Relaxed structures from a DFT study of these cases:
- the reaction Zn* + NMe3(g) → Zn(NMe3)* at a top Zn atom (originally bonded to 4 F and 1 O) on fluorinated wurtzite ZnO(10-10), with 11.9 F per nm²
- the reaction Zn(NMe3)* + 2 F* → Zn vacancy + ZnF2(NMe3)(g) at a top Zn atom (originally bonded to 4 F and 1 O) on fluorinated wurtzite ZnO(10-10), with 11.9 F per nm²
- the reaction Zn* + 2 F* → Zn vacancy + ZnF2(g) at a top Zn atom (originally bonded to 4 F and 1 O) on fluorinated wurtzite ZnO(10-10), with 11.9 F per nm²
- the reaction Zn* + 2 F* + NMe3(g) → Zn vacancy + ZnF2(NMe3)(g) at a top Zn atom (originally bonded to 4 F and 1 O) on fluorinated wurtzite ZnO(10-10), with 11.9 F per nm²
- a top Zn atom (originally bonded to 4 F and 1 O) carrying 1 NMe3 on fluorinated wurtzite ZnO(10-10), with 11.9 F per nm²

They can include metastable forms and reference structures, such as a clean host or a free molecule. Learned potentials proposed many of the starting structures, and made any amorphous part.

A slab (C3F32H9NO48Zn64), relaxed in r2SCAN+rVV10 with the first 72 atoms held:
157
Lattice="12.232 0 0 -5.4269 10.9622 0 0 0 32.5" pbc="T T F"
F 7.604 2.604 6
F 3.189 5.344 6
F -1.225 8.085 6
F 6.592 10.825 6
F 5.708 0.108 6.566
F 1.293 2.848 6.566
F 9.11 5.589 6.566
F 4.696 8.329 6.566
Zn 0.763 1.065 7.164
Zn 8.58 3.806 7.164
Zn 4.166 6.546 7.164
Zn -0.249 9.287 7.164
Zn 6.806 1.475 7.353
Zn 2.391 4.216 7.353
Zn -2.023 6.957 7.353
Zn 5.794 9.697 7.353
O 2.419 0.333 7.753
O 10.237 3.073 7.753
O 5.822 5.814 7.753
O 1.407 8.554 7.753
F 8.484 0.379 7.923
F 4.069 3.119 7.923
F -0.345 5.86 7.923
F 7.472 8.6 7.923
O 11.643 0.29 8.563
Zn 10.093 1.431 8.645
O 7.228 3.031 8.563
Zn 5.678 4.171 8.645
O 2.813 5.771 8.563
Zn 1.264 6.912 8.645
O -1.601 8.512 8.563
Zn -3.151 9.652 8.645
Zn 3.641 1.34 8.679
Zn -0.774 4.081 8.679
Zn 7.043 6.822 8.679
Zn 2.629 9.562 8.679
F 5.519 0.695 8.988
F 1.105 3.436 8.988
F 8.922 6.176 8.988
F 4.507 8.917 8.988
Zn 12.2 0.006 10.413
Zn 7.785 2.747 10.413
Zn 3.371 5.487 10.413
Zn -1.044 8.228 10.413
O 9.46 1.704 10.505
O 5.045 4.444 10.505
O 0.63 7.185 10.505
O -3.784 9.925 10.505
O 3.331 1.725 10.573
O -1.083 4.466 10.573
O 6.734 7.206 10.573
O 2.319 9.947 10.573
Zn 6.114 0.017 10.766
Zn 1.699 2.757 10.766
Zn -2.716 5.498 10.766
Zn 5.102 8.238 10.766
Zn 9.171 0.023 11.44
Zn 10.832 2.724 11.447
Zn 4.756 2.763 11.44
Zn 0.342 5.504 11.44
Zn 6.417 5.465 11.447
Zn -4.073 8.244 11.44
Zn 2.002 8.205 11.447
Zn -2.412 10.946 11.447
O 0.27 1.677 11.48
O 6.446 1.766 11.519
O 8.087 4.417 11.48
O 2.031 4.507 11.519
O -2.384 7.247 11.519
O 3.673 7.158 11.48
O -0.742 9.898 11.48
O 5.433 9.988 11.519
O 2.493 0.295 13.347
O 8.631 0.344 13.33
Zn 0.811 1.327 13.343
O 10.256 2.994 13.29
O 4.263 3.149 13.305
O -0.198 5.837 13.319
O 5.898 5.812 13.34
O 1.44 8.464 13.33
O 7.671 8.626 13.317
Zn 6.99 1.426 13.37
Zn 8.622 4.094 13.359
Zn 2.594 4.18 13.366
Zn 4.213 6.845 13.351
Zn -1.854 6.902 13.389
Zn -0.22 9.532 13.352
Zn 5.99 9.647 13.379
Zn 3.918 1.397 14.03
Zn -0.521 4.067 13.993
Zn 7.337 6.876 14.072
Zn 2.86 9.557 14.06
O 5.55 0.346 14.192
O 1.156 3.098 14.17
O 4.546 8.596 14.226
O 11.684 0.354 14.342
O 7.248 3.096 14.323
O 2.865 5.84 14.33
O 8.96 5.83 14.259
Zn 9.986 1.354 14.392
Zn 5.583 4.149 14.411
Zn 1.143 6.802 14.442
O -1.549 8.548 14.382
Zn -3.223 9.594 14.448
F -1.41 4.215 15.733
F 3.342 2.096 15.816
F 6.727 7.588 15.843
F 2.045 9.82 15.872
Zn 1.466 2.83 16.072
Zn 4.868 8.298 16.134
Zn 0.361 10.949 16.079
Zn 0.117 0.192 16.205
O 9.4 1.654 16.224
Zn 7.87 2.821 16.17
Zn 9.3 5.446 16.175
Zn 3.501 5.666 16.19
O 5.031 4.478 16.255
O 0.598 6.994 16.297
Zn -0.882 8.215 16.254
O -3.811 9.945 16.28
F 6.236 1.757 16.842
F 2.013 4.51 16.938
F -2.589 7.25 16.882
O 0.204 1.88 17.018
F 5.366 10.038 16.963
O 8.039 4.443 17.091
O 3.593 7.332 17.056
O -0.789 9.911 17.064
Zn 10.804 2.817 17.402
Zn 4.584 2.885 17.406
Zn 1.996 8.306 17.446
Zn 7.99 8.362 17.459
Zn 9.267 0.341 17.639
Zn 6.389 5.196 17.64
Zn -2.43 10.651 17.653
Zn 0.516 5.828 17.943
F -1.085 4.656 18.103
F 3.518 1.492 18.242
F 6.896 6.982 18.267
F 2.736 9.973 18.321
F 10.024 1.674 18.804
F 5.353 4.005 18.805
F 0.786 7.67 18.781
F -3.422 9.464 18.834
H 1.911 3.171 19.049
H 3.282 5.185 19.284
H 0.24 3.19 19.646
N 1.225 5.052 19.747
C 1.244 3.577 19.805
C 2.584 5.559 20.032
H 2.577 6.646 20.017
H -0.702 5.157 20.584
H 1.597 3.252 20.791
C 0.294 5.548 20.787
H 0.272 6.635 20.765
H 2.917 5.207 21.015
H 0.624 5.205 21.774

A slab (C3F32H9NO48Zn64), relaxed in r2SCAN+rVV10 with the first 72 atoms held:
157
Lattice="12.232 0 0 -5.4269 10.9622 0 0 0 32.5" pbc="T T F"
F 7.604 2.604 6
F 3.189 5.344 6
F -1.225 8.085 6
F 6.592 10.825 6
F 5.708 0.108 6.566
F 1.293 2.848 6.566
F 9.11 5.589 6.566
F 4.696 8.329 6.566
Zn 0.763 1.065 7.164
Zn 8.58 3.806 7.164
Zn 4.166 6.546 7.164
Zn -0.249 9.287 7.164
Zn 6.806 1.475 7.353
Zn 2.391 4.216 7.353
Zn -2.023 6.957 7.353
Zn 5.794 9.697 7.353
O 2.419 0.333 7.753
O 10.237 3.073 7.753
O 5.822 5.814 7.753
O 1.407 8.554 7.753
F 8.484 0.379 7.923
F 4.069 3.119 7.923
F -0.345 5.86 7.923
F 7.472 8.6 7.923
O 11.643 0.29 8.563
Zn 10.093 1.431 8.645
O 7.228 3.031 8.563
Zn 5.678 4.171 8.645
O 2.813 5.771 8.563
Zn 1.264 6.912 8.645
O -1.601 8.512 8.563
Zn -3.151 9.652 8.645
Zn 3.641 1.34 8.679
Zn -0.774 4.081 8.679
Zn 7.043 6.822 8.679
Zn 2.629 9.562 8.679
F 5.519 0.695 8.988
F 1.105 3.436 8.988
F 8.922 6.176 8.988
F 4.507 8.917 8.988
Zn 12.2 0.006 10.413
Zn 7.785 2.747 10.413
Zn 3.371 5.487 10.413
Zn -1.044 8.228 10.413
O 9.46 1.704 10.505
O 5.045 4.444 10.505
O 0.63 7.185 10.505
O -3.784 9.925 10.505
O 3.331 1.725 10.573
O -1.083 4.466 10.573
O 6.734 7.206 10.573
O 2.319 9.947 10.573
Zn 6.114 0.017 10.766
Zn 1.699 2.757 10.766
Zn -2.716 5.498 10.766
Zn 5.102 8.238 10.766
Zn 9.171 0.023 11.44
Zn 10.832 2.724 11.447
Zn 4.756 2.763 11.44
Zn 0.342 5.504 11.44
Zn 6.417 5.465 11.447
Zn -4.073 8.244 11.44
Zn 2.002 8.205 11.447
Zn -2.412 10.946 11.447
O 0.27 1.677 11.48
O 6.446 1.766 11.519
O 8.087 4.417 11.48
O 2.031 4.507 11.519
O -2.384 7.247 11.519
O 3.673 7.158 11.48
O -0.742 9.898 11.48
O 5.433 9.988 11.519
O 2.484 0.298 13.337
O 8.652 0.382 13.306
Zn 0.809 1.348 13.348
O 10.307 3.038 13.343
O 4.239 3.133 13.309
Zn 8.617 4.057 13.342
O 5.874 5.772 13.341
O -0.146 5.867 13.328
Zn 4.175 6.79 13.349
O 7.669 8.608 13.303
Zn -0.19 9.546 13.34
Zn 6.982 1.415 13.377
Zn 2.553 4.155 13.387
Zn -1.823 6.884 13.37
O 1.473 8.485 13.367
Zn 5.999 9.631 13.35
Zn 7.332 6.842 14.007
Zn 2.903 9.588 14.04
Zn 3.909 1.385 14.063
Zn -0.511 4.129 14.103
O 5.551 0.342 14.209
O 1.128 3.082 14.238
O 8.963 5.814 14.184
O 4.554 8.567 14.156
O 11.667 0.341 14.296
O 7.27 3.072 14.347
O -1.529 8.545 14.336
Zn 9.99 1.368 14.396
Zn 5.583 4.102 14.419
O 2.829 5.816 14.356
Zn -3.204 9.576 14.388
Zn 1.142 6.831 14.516
F 6.796 7.514 15.805
F 2.303 10.236 15.839
F 3.317 2.013 15.853
F -1.117 4.797 15.863
Zn 4.924 8.185 16.016
Zn 0.097 0.027 16.107
Zn 9.265 5.443 16.08
Zn 0.422 10.937 16.104
Zn 1.423 2.753 16.154
Zn 7.921 2.81 16.205
Zn 3.455 5.501 16.219
Zn -0.906 8.303 16.2
O -3.779 9.867 16.224
O 9.454 1.632 16.258
O 5.031 4.371 16.267
O 0.619 7.148 16.41
F -2.562 7.254 16.802
F 5.289 9.953 16.843
F 6.315 1.73 16.898
F 1.864 4.491 16.887
O 3.782 7.172 17.003
O 0.331 1.597 17.081
O 8.049 4.472 17.063
O -0.818 9.973 17.055
Zn 9.033 0.061 17.44
Zn 8.008 8.336 17.418
Zn 4.628 2.83 17.476
Zn 10.872 2.292 17.609
Zn 6.368 5.194 17.617
Zn 2.126 7.902 17.572
Zn -2.493 10.727 17.588
Zn 0.139 5.729 17.873
F -0.699 3.978 18.235
F 3.532 1.486 18.297
F 6.939 6.964 18.25
F 2.534 9.668 18.277
F 9.856 1.154 18.813
F 5.466 3.955 18.819
F 1.702 6.482 18.811
F -3.409 9.46 18.782
H -2.924 6.576 18.93
H -1.27 8.358 19.052
H 9.727 4.941 19.465
N -0.946 6.349 19.625
C -2.378 6.001 19.669
C -0.795 7.799 19.857
H 0.263 8.049 19.909
H -0.402 4.549 20.574
C -0.278 5.619 20.729
H 0.778 5.869 20.744
H -2.788 6.238 20.657
H -1.279 8.085 20.798
H -0.739 5.901 21.682

A slab (C3F32H9NO48Zn64), relaxed in r2SCAN+rVV10 with the first 72 atoms held:
157
Lattice="12.232 0 0 -5.4269 10.9622 0 0 0 32.5" pbc="T T F"
F 7.604 2.604 6
F 3.189 5.344 6
F -1.225 8.085 6
F 6.592 10.825 6
F 5.708 0.108 6.566
F 1.293 2.848 6.566
F 9.11 5.589 6.566
F 4.696 8.329 6.566
Zn 0.763 1.065 7.164
Zn 8.58 3.806 7.164
Zn 4.166 6.546 7.164
Zn -0.249 9.287 7.164
Zn 6.806 1.475 7.353
Zn 2.391 4.216 7.353
Zn -2.023 6.957 7.353
Zn 5.794 9.697 7.353
O 2.419 0.333 7.753
O 10.237 3.073 7.753
O 5.822 5.814 7.753
O 1.407 8.554 7.753
F 8.484 0.379 7.923
F 4.069 3.119 7.923
F -0.345 5.86 7.923
F 7.472 8.6 7.923
O 11.643 0.29 8.563
Zn 10.093 1.431 8.645
O 7.228 3.031 8.563
Zn 5.678 4.171 8.645
O 2.813 5.771 8.563
Zn 1.264 6.912 8.645
O -1.601 8.512 8.563
Zn -3.151 9.652 8.645
Zn 3.641 1.34 8.679
Zn -0.774 4.081 8.679
Zn 7.043 6.822 8.679
Zn 2.629 9.562 8.679
F 5.519 0.695 8.988
F 1.105 3.436 8.988
F 8.922 6.176 8.988
F 4.507 8.917 8.988
Zn 12.2 0.006 10.413
Zn 7.785 2.747 10.413
Zn 3.371 5.487 10.413
Zn -1.044 8.228 10.413
O 9.46 1.704 10.505
O 5.045 4.444 10.505
O 0.63 7.185 10.505
O -3.784 9.925 10.505
O 3.331 1.725 10.573
O -1.083 4.466 10.573
O 6.734 7.206 10.573
O 2.319 9.947 10.573
Zn 6.114 0.017 10.766
Zn 1.699 2.757 10.766
Zn -2.716 5.498 10.766
Zn 5.102 8.238 10.766
Zn 9.171 0.023 11.44
Zn 10.832 2.724 11.447
Zn 4.756 2.763 11.44
Zn 0.342 5.504 11.44
Zn 6.417 5.465 11.447
Zn -4.073 8.244 11.44
Zn 2.002 8.205 11.447
Zn -2.412 10.946 11.447
O 0.27 1.677 11.48
O 6.446 1.766 11.519
O 8.087 4.417 11.48
O 2.031 4.507 11.519
O -2.384 7.247 11.519
O 3.673 7.158 11.48
O -0.742 9.898 11.48
O 5.433 9.988 11.519
O 2.472 0.3 13.34
O 8.659 0.379 13.304
Zn 0.791 1.334 13.346
O 10.295 3.029 13.32
O 4.243 3.124 13.307
Zn 8.624 4.074 13.35
O 5.894 5.788 13.342
O -0.167 5.861 13.332
Zn 4.204 6.813 13.349
O 1.475 8.538 13.305
O 7.643 8.606 13.311
Zn 6.985 1.402 13.373
Zn 2.571 4.153 13.369
Zn -1.839 6.902 13.383
Zn -0.221 9.537 13.353
Zn 5.968 9.632 13.383
Zn 3.918 1.368 14.043
Zn -0.53 4.125 14.09
Zn 7.346 6.848 14.063
Zn 2.89 9.597 14.067
O 5.551 0.335 14.213
O 1.134 3.096 14.214
O 8.981 5.811 14.241
O 4.533 8.561 14.235
O 11.67 0.346 14.341
O 7.261 3.074 14.322
O 2.853 5.807 14.345
O -1.58 8.565 14.346
Zn 9.983 1.375 14.393
Zn 5.588 4.112 14.393
Zn 1.178 6.875 14.41
Zn -3.251 9.592 14.42
F 3.311 2.019 15.836
F 6.738 7.507 15.845
F 2.316 10.309 15.84
F -1.259 4.358 15.904
Zn 1.425 2.72 16.081
Zn 9.31 5.425 16.149
Zn 4.85 8.166 16.119
Zn 0.42 10.894 16.104
Zn 0.062 0.095 16.198
O 9.411 1.644 16.24
Zn 7.873 2.812 16.18
O 5.025 4.389 16.239
Zn 3.473 5.544 16.185
O 0.755 7.406 16.173
Zn -0.906 8.286 16.22
O -3.833 9.894 16.261
F 6.266 1.73 16.881
F -2.559 7.236 16.865
F 5.284 9.953 16.88
O 0.25 1.74 17.105
F 1.987 4.368 17.109
O 8.025 4.456 17.065
O -0.838 9.976 17.074
O 3.738 7.126 17.154
Zn 4.606 2.827 17.405
Zn 9.041 0.092 17.465
Zn 10.753 2.48 17.505
Zn 2.013 7.903 17.533
Zn 8.008 8.322 17.455
Zn 6.361 5.199 17.611
Zn -2.494 10.694 17.618
F 3.464 1.526 18.29
F 6.927 6.954 18.286
F 2.577 9.652 18.26
F -0.989 4.121 18.467
Zn 0.75 4.883 18.634
F 9.89 1.233 18.783
F 5.387 3.968 18.795
F -3.467 9.498 18.82
F 1.194 6.697 18.896
H 1.613 2.067 19.618
H 3.36 3.683 19.876
H -0.021 2.408 20.229
C 1.043 2.567 20.398
N 1.336 4.017 20.369
H 3.004 5.308 20.493
C 2.778 4.247 20.6
H -0.514 4.553 21.223
H 1.321 2.154 21.374
C 0.548 4.704 21.415
H 0.774 5.769 21.397
H 3.054 3.913 21.606
H 0.798 4.294 22.4

A slab (C3F32H9NO48Zn64), relaxed in r2SCAN+rVV10 with the first 72 atoms held:
157
Lattice="12.232 0 0 -5.4269 10.9622 0 0 0 32.5" pbc="T T F"
F 7.604 2.604 6
F 3.189 5.344 6
F -1.225 8.085 6
F 6.592 10.825 6
F 5.708 0.108 6.566
F 1.293 2.848 6.566
F 9.11 5.589 6.566
F 4.696 8.329 6.566
Zn 0.763 1.065 7.164
Zn 8.58 3.806 7.164
Zn 4.166 6.546 7.164
Zn -0.249 9.287 7.164
Zn 6.806 1.475 7.353
Zn 2.391 4.216 7.353
Zn -2.023 6.957 7.353
Zn 5.794 9.697 7.353
O 2.419 0.333 7.753
O 10.237 3.073 7.753
O 5.822 5.814 7.753
O 1.407 8.554 7.753
F 8.484 0.379 7.923
F 4.069 3.119 7.923
F -0.345 5.86 7.923
F 7.472 8.6 7.923
O 11.643 0.29 8.563
Zn 10.093 1.431 8.645
O 7.228 3.031 8.563
Zn 5.678 4.171 8.645
O 2.813 5.771 8.563
Zn 1.264 6.912 8.645
O -1.601 8.512 8.563
Zn -3.151 9.652 8.645
Zn 3.641 1.34 8.679
Zn -0.774 4.081 8.679
Zn 7.043 6.822 8.679
Zn 2.629 9.562 8.679
F 5.519 0.695 8.988
F 1.105 3.436 8.988
F 8.922 6.176 8.988
F 4.507 8.917 8.988
Zn 12.2 0.006 10.413
Zn 7.785 2.747 10.413
Zn 3.371 5.487 10.413
Zn -1.044 8.228 10.413
O 9.46 1.704 10.505
O 5.045 4.444 10.505
O 0.63 7.185 10.505
O -3.784 9.925 10.505
O 3.331 1.725 10.573
O -1.083 4.466 10.573
O 6.734 7.206 10.573
O 2.319 9.947 10.573
Zn 6.114 0.017 10.766
Zn 1.699 2.757 10.766
Zn -2.716 5.498 10.766
Zn 5.102 8.238 10.766
Zn 9.171 0.023 11.44
Zn 10.832 2.724 11.447
Zn 4.756 2.763 11.44
Zn 0.342 5.504 11.44
Zn 6.417 5.465 11.447
Zn -4.073 8.244 11.44
Zn 2.002 8.205 11.447
Zn -2.412 10.946 11.447
O 0.27 1.677 11.48
O 6.446 1.766 11.519
O 8.087 4.417 11.48
O 2.031 4.507 11.519
O -2.384 7.247 11.519
O 3.673 7.158 11.48
O -0.742 9.898 11.48
O 5.433 9.988 11.519
O 2.477 0.292 13.323
O 8.652 0.382 13.319
O 4.262 3.137 13.319
Zn 8.642 4.065 13.34
O -0.152 5.846 13.32
O 5.867 5.777 13.32
O 1.459 8.489 13.342
O 7.628 8.64 13.294
Zn -0.205 9.543 13.338
Zn 0.803 1.344 13.356
Zn 6.977 1.425 13.378
O 10.342 3.058 13.366
Zn 2.569 4.158 13.389
Zn 4.183 6.799 13.351
Zn -1.829 6.856 13.369
Zn 5.948 9.644 13.378
Zn 3.886 1.396 14.044
Zn 7.275 6.887 13.988
Zn 2.899 9.58 14.015
Zn -0.411 4.094 14.148
O 5.542 0.343 14.201
O 8.897 5.855 14.155
O 4.538 8.555 14.222
O 11.674 0.337 14.333
O 1.206 3.027 14.254
O 7.281 3.084 14.338
O -1.611 8.568 14.281
Zn 10.004 1.378 14.395
Zn 5.59 4.13 14.435
O 2.873 5.816 14.359
Zn -3.279 9.614 14.39
Zn 1.172 6.803 14.452
F -1.251 4.987 15.74
F 6.756 7.522 15.823
F 2.178 10.046 15.841
F 3.36 1.793 15.901
Zn 9.102 5.489 16.043
Zn 5.742 0.056 16.098
Zn 4.874 8.11 16.103
Zn -1.062 8.393 16.122
Zn 0.136 0.107 16.162
O 9.405 1.615 16.25
Zn 7.87 2.809 16.206
F 1.217 4.845 16.186
Zn 1.605 2.844 16.263
O 5.087 4.467 16.263
Zn 3.379 5.432 16.291
O 0.552 7.342 16.275
O -3.764 9.889 16.279
F 6.269 1.763 16.896
F -2.564 7.225 16.889
F 5.323 9.921 16.861
O 0.269 1.766 17.003
O 3.538 7.203 17.008
O 8.071 4.437 17.117
Zn 2.003 8.317 17.102
O -0.725 9.92 17.149
Zn -0.066 5.741 17.365
Zn 9.14 0.117 17.487
Zn 10.81 2.418 17.542
Zn 8.002 8.343 17.456
Zn 4.574 2.885 17.596
F 2.826 3.836 17.591
Zn 6.392 5.185 17.625
Zn -2.416 10.681 17.662
F -1.122 4.208 18.117
F 6.908 6.983 18.261
F 2.608 9.769 18.282
F 3.681 1.343 18.423
F 9.977 1.215 18.832
F -3.317 9.375 18.828
F 5.555 3.969 18.88
H 0.413 8.436 18.955
H 1.915 7.44 19.207
N 0.099 6.377 19.331
H -1.723 7.453 19.381
C 0.877 7.614 19.509
H 1.753 5.093 19.647
H -1.865 5.709 19.719
C -1.262 6.599 19.879
H 0.167 4.385 20.015
C 0.77 5.286 20.081
H 0.904 7.903 20.566
H -1.192 6.813 20.951
H 0.887 5.578 21.129

A molecule (C3F2H9NZn), relaxed in r2SCAN+rVV10:
16
C3F2H9NZn
Zn -1.589 -0.269 1.307
F -1.188 -1.878 1.936
F -2.6 1.176 1.213
N 0.014 0.031 -0.027
C -0.038 -1.056 -1.017
C -0.072 1.34 -0.689
C 1.255 -0.075 0.756
H -0.957 -0.975 -1.598
H -0.029 -2.012 -0.494
H 0.818 -1.001 -1.7
H -1.011 1.408 -1.236
H 0.768 1.481 -1.38
H -0.063 2.127 0.063
H 1.294 0.734 1.486
H 2.134 -0.003 0.103
H 1.264 -1.03 1.279
